Relaxed structures: Ga5P3Se3

In Ga5P3Se3, every P atom was replaced by As or Sb. Each began in the structure of Ga5P3Se3, and the atoms and the lattice relaxed within its symmetry.

Ga5As3Se3 (Pmm2), held on the lattice of Ga5P3Se3, relaxed in r2SCAN:
{"group": "Pmm2", "cell": {"a": 3.859, "b": 11.581, "c": 5.51}, "sites": [["As", "1c", 0.5, 0, 0.7516], ["As", "2g", 0, 0.1728, 0.248], ["Ga", "1a", 0, 0, 0.008], ["Ga", "2g", 0, 0.3441, 0.9995], ["Ga", "2h", 0.5, 0.1713, 0.5048], ["Se", "1b", 0, 0.5, 0.2641], ["Se", "2h", 0.5, 0.3502, 0.7261]]}

Ga5As3Se3 (Pmm2), held on the lattice of Ga5P3Se3, relaxed in PBEsol:
{"group": "Pmm2", "cell": {"a": 3.843, "b": 11.52, "c": 5.472}, "sites": [["As", "1c", 0.5, 0, 0.7512], ["As", "2g", 0, 0.1739, 0.2473], ["Ga", "1a", 0, 0, 0.0094], ["Ga", "2g", 0, 0.3459, 0.9985], ["Ga", "2h", 0.5, 0.1731, 0.5063], ["Se", "1b", 0, 0.5, 0.2734], ["Se", "2h", 0.5, 0.3553, 0.7211]]}
